Relaxed structures: F-43m CdTe(110) on C2/m HgCdO2(100)

3 cells of CdTe(110) on 4 of HgCdO2(100), with [001] along [001]; the film is strained by +0.1% and −0.9% in the plane and +0.7% along its normal. The learned potential PET-MAD placed the film on the substrate, for up to three pairs of terminations. DFT then relaxed up to 6 Å on each side of the interface, with the rest of the substrate held and the rest of the film rigid, and the same atoms of each slab alone.

The strained slab of F-43m CdTe(110) alone (30 Cd and 30 Te atoms), relaxed in r2SCAN+rVV10:
60
Lattice="0 6.4658 0 -13.853 0 0 0 0 34.56" pbc="T T F"
Te -12.085 4.234 6.63
Te -7.468 4.235 6.63
Te -2.85 4.234 6.631
Cd -9.777 2.932 7.439
Cd -5.161 2.932 7.439
Cd -0.542 2.932 7.439
Cd -12.085 5.623 9.066
Cd -7.467 5.623 9.066
Cd -2.849 5.623 9.066
Te -9.778 0.795 9.2
Te -5.159 0.796 9.2
Te -0.542 0.795 9.2
Cd -9.773 2.46 11.47
Cd -5.155 2.46 11.47
Cd -0.538 2.46 11.47
Te -12.082 4.086 11.471
Te -7.464 4.086 11.471
Te -2.846 4.086 11.471
Te -9.773 0.853 13.794
Te -5.155 0.853 13.794
Te -0.538 0.853 13.794
Cd -12.082 5.693 13.794
Cd -7.464 5.693 13.794
Cd -2.847 5.693 13.794
Cd -9.773 2.46 16.117
Cd -5.155 2.46 16.117
Cd -0.538 2.46 16.117
Te -12.082 4.086 16.118
Te -7.464 4.086 16.118
Te -2.846 4.086 16.118
Te -9.773 0.853 18.441
Te -5.155 0.853 18.441
Te -0.538 0.853 18.441
Cd -12.082 5.693 18.441
Cd -7.464 5.693 18.441
Cd -2.847 5.693 18.441
Cd -9.773 2.46 20.765
Cd -5.155 2.46 20.765
Cd -0.538 2.46 20.765
Te -12.082 4.086 20.765
Te -7.464 4.086 20.765
Te -2.846 4.086 20.765
Te -9.773 0.853 23.088
Te -5.155 0.853 23.088
Te -0.538 0.853 23.088
Cd -12.082 5.693 23.088
Cd -7.464 5.693 23.088
Cd -2.847 5.693 23.088
Te -12.085 4.028 25.36
Te -7.467 4.028 25.36
Te -2.85 4.028 25.36
Cd -9.775 2.389 25.494
Cd -5.157 2.389 25.494
Cd -0.539 2.389 25.494
Cd -12.086 6.164 27.121
Cd -7.469 6.164 27.121
Cd -2.851 6.164 27.121
Te -9.776 1 27.93
Te -5.158 1 27.93
Te -0.541 1 27.93
